Relaxed crystal structures

RbAg2EuTe4 (P4mm), relaxed in r2SCAN+rVV10:
{"group": "P4mm", "cell": {"a": 4.474, "c": 11.918}, "sites": [["Rb", "1a", 0, 0, 0], ["Ag", "2c", 0.5, 0, 0.285], ["Eu", "1b", 0.5, 0.5, 0.532], ["Te", "1a", 0, 0, 0.4474], ["Te", "1b", 0.5, 0.5, 0.1417], ["Te", "2c", 0.5, 0, 0.7437]]}

BaAg2GaS4 (I-42m), relaxed in r2SCAN+rVV10:
{"group": "I-42m", "cell": {"a": 6.806, "c": 7.778}, "sites": [["Ba", "2a", 0, 0, 0], ["Ga", "2b", 0, 0, 0.5], ["Ag", "4d", 0, 0.5, 0.25], ["S", "8i", 0.1954, 0.1954, 0.3347]]}

KBaAg2Te4 (P4mm), relaxed in r2SCAN+rVV10:
{"group": "P4mm", "cell": {"a": 4.527, "c": 11.977}, "sites": [["K", "1a", 0, 0, 0], ["Ag", "2c", 0.5, 0, 0.2602], ["Ba", "1b", 0.5, 0.5, 0.5254], ["Te", "1a", 0, 0, 0.4176], ["Te", "1b", 0.5, 0.5, 0.1187], ["Te", "2c", 0.5, 0, 0.7586]]}

NaBaAg2Te4 (P4mm), relaxed in r2SCAN+rVV10:
{"group": "P4mm", "cell": {"a": 4.484, "c": 11.536}, "sites": [["Na", "1a", 0, 0, 0], ["Ag", "2c", 0.5, 0, 0.2387], ["Ba", "1b", 0.5, 0.5, 0.5186], ["Te", "1a", 0, 0, 0.4043], ["Te", "1b", 0.5, 0.5, 0.0871], ["Te", "2c", 0.5, 0, 0.7625]]}

PdPtAg2Cd4 (P4/mmm), relaxed in r2SCAN+rVV10:
{"group": "P4/mmm", "cell": {"a": 4.361, "c": 7.344}, "sites": [["Ag", "1a", 0, 0, 0], ["Pd", "1c", 0.5, 0.5, 0], ["Pt", "1b", 0, 0, 0.5], ["Ag", "1d", 0.5, 0.5, 0.5], ["Cd", "4i", 0, 0.5, 0.2497]]}

RhPtAg2Cd4 (P4/mmm), relaxed in r2SCAN+rVV10:
{"group": "P4/mmm", "cell": {"a": 4.33, "c": 7.358}, "sites": [["Ag", "1a", 0, 0, 0], ["Rh", "1c", 0.5, 0.5, 0], ["Pt", "1b", 0, 0, 0.5], ["Ag", "1d", 0.5, 0.5, 0.5], ["Cd", "4i", 0, 0.5, 0.2469]]}

RhPtAg2Cd4 (P4/mmm), relaxed in r2SCAN+rVV10:
{"group": "P4/mmm", "cell": {"a": 3.045, "c": 14.976}, "sites": [["Rh", "1a", 0, 0, 0], ["Pt", "1b", 0, 0, 0.5], ["Ag", "2g", 0, 0, 0.2451], ["Cd", "2h", 0.5, 0.5, 0.114], ["Cd", "2h", 0.5, 0.5, 0.3777]]}

PdPtAg2Cd4 (P4/mmm), relaxed in r2SCAN+rVV10:
{"group": "P4/mmm", "cell": {"a": 3.01, "c": 15.487}, "sites": [["Pd", "1a", 0, 0, 0], ["Pt", "1b", 0, 0, 0.5], ["Ag", "2g", 0, 0, 0.2485], ["Cd", "2h", 0.5, 0.5, 0.1176], ["Cd", "2h", 0.5, 0.5, 0.3796]]}

PdPtAg2Cd4 (P4mm), relaxed in r2SCAN+rVV10:
{"group": "P4mm", "cell": {"a": 3.03, "c": 15.26}, "sites": [["Pd", "1a", 0, 0, 0], ["Pt", "1a", 0, 0, 0.2399], ["Ag", "1a", 0, 0, 0.4915], ["Ag", "1a", 0, 0, 0.7517], ["Cd", "1b", 0.5, 0.5, 0.1187], ["Cd", "1b", 0.5, 0.5, 0.3604], ["Cd", "1b", 0.5, 0.5, 0.6217], ["Cd", "1b", 0.5, 0.5, 0.8823]]}

RhPtAg2Cd4 (P4mm), relaxed in r2SCAN+rVV10:
{"group": "P4mm", "cell": {"a": 3.04, "c": 15.026}, "sites": [["Rh", "1a", 0, 0, 0], ["Pt", "1a", 0, 0, 0.2384], ["Ag", "1a", 0, 0, 0.4925], ["Ag", "1a", 0, 0, 0.7556], ["Cd", "1b", 0.5, 0.5, 0.1158], ["Cd", "1b", 0.5, 0.5, 0.3591], ["Cd", "1b", 0.5, 0.5, 0.6243], ["Cd", "1b", 0.5, 0.5, 0.8869]]}

RhPdAg2Cd4 (P4mm), relaxed in r2SCAN+rVV10:
{"group": "P4mm", "cell": {"a": 3.115, "c": 14.298}, "sites": [["Rh", "1a", 0, 0, 0], ["Pd", "1a", 0, 0, 0.2358], ["Ag", "1a", 0, 0, 0.488], ["Ag", "1a", 0, 0, 0.7548], ["Cd", "1b", 0.5, 0.5, 0.1157], ["Cd", "1b", 0.5, 0.5, 0.3548], ["Cd", "1b", 0.5, 0.5, 0.6214], ["Cd", "1b", 0.5, 0.5, 0.8859]]}

RhPtAg2Cd4 (P4/mmm), relaxed in r2SCAN+rVV10:
{"group": "P4/mmm", "cell": {"a": 4.29, "c": 7.548}, "sites": [["Rh", "1a", 0, 0, 0], ["Pt", "1c", 0.5, 0.5, 0], ["Ag", "1b", 0, 0, 0.5], ["Ag", "1d", 0.5, 0.5, 0.5], ["Cd", "4i", 0, 0.5, 0.2356]]}

RhPdAg2Cd4 (P4/mmm), relaxed in r2SCAN+rVV10:
{"group": "P4/mmm", "cell": {"a": 4.329, "c": 7.41}, "sites": [["Rh", "1a", 0, 0, 0], ["Pd", "1c", 0.5, 0.5, 0], ["Ag", "1b", 0, 0, 0.5], ["Ag", "1d", 0.5, 0.5, 0.5], ["Cd", "4i", 0, 0.5, 0.2345]]}

RhPtAg2Cd4 (P4/mmm), relaxed in r2SCAN:
{"group": "P4/mmm", "cell": {"a": 4.289, "c": 7.616}, "sites": [["Rh", "1a", 0, 0, 0], ["Pt", "1b", 0, 0, 0.5], ["Ag", "1c", 0.5, 0.5, 0], ["Ag", "1d", 0.5, 0.5, 0.5], ["Cd", "4i", 0, 0.5, 0.247]]}

RhPtAg2Zn4 (P4/mmm), relaxed in r2SCAN+rVV10:
{"group": "P4/mmm", "cell": {"a": 4.09, "c": 6.904}, "sites": [["Rh", "1a", 0, 0, 0], ["Pt", "1c", 0.5, 0.5, 0], ["Ag", "1b", 0, 0, 0.5], ["Ag", "1d", 0.5, 0.5, 0.5], ["Zn", "4i", 0, 0.5, 0.2315]]}

RhPdAg2Zn4 (P4/mmm), relaxed in r2SCAN:
{"group": "P4/mmm", "cell": {"a": 4.111, "c": 6.915}, "sites": [["Rh", "1a", 0, 0, 0], ["Pd", "1c", 0.5, 0.5, 0], ["Ag", "1b", 0, 0, 0.5], ["Ag", "1d", 0.5, 0.5, 0.5], ["Zn", "4i", 0, 0.5, 0.2296]]}
